Relaxed surfaces of GaTeCl (Pnnm)

Miller indices refer to the conventional cell with roughly a = 5.8 Å, b = 14.4 Å, c = 4.1 Å. A slab's termination, or an adsorbate's site, needn't be the most stable one. Unless it was free, the lattice is the bulk crystal's, which may come from another functional.

A (010) slab (4 Cl, 4 Ga and 4 Te atoms), relaxed in r2SCAN+rVV10:
12
Lattice="4.0859 0 0 0 5.8471 0 0 0 26.5672" pbc="T T F"
Cl 0 4.416 7.098
Te 2.043 1.416 8.32
Ga 0 3.034 8.78
Ga 2.043 0.092 10.586
Te 0 4.334 11.061
Cl 2.043 1.534 12.234
Cl 2.043 4.314 14.334
Te 0 1.513 15.506
Ga 2.043 5.755 15.981
Ga 0 2.813 17.788
Te 2.043 4.431 18.247
Cl 0 1.431 19.47
